Relaxed crystal structures

Al4GeO8 (C2/m), relaxed in r2SCAN:
{"group": "C2/m", "cell": {"a": 11.731, "b": 2.911, "c": 9.144, "beta": 124.61}, "sites": [["Al", "4i", 0.2396, 0, 0.6357], ["Al", "4i", 0.4622, 0, 0.2856], ["Ge", "2a", 0, 0, 0], ["O", "4i", 0.1072, 0, 0.69], ["O", "4i", 0.1651, 0, 0.2205], ["O", "4i", 0.3557, 0, 0.5403], ["O", "4i", 0.4386, 0, 0.0773]]}
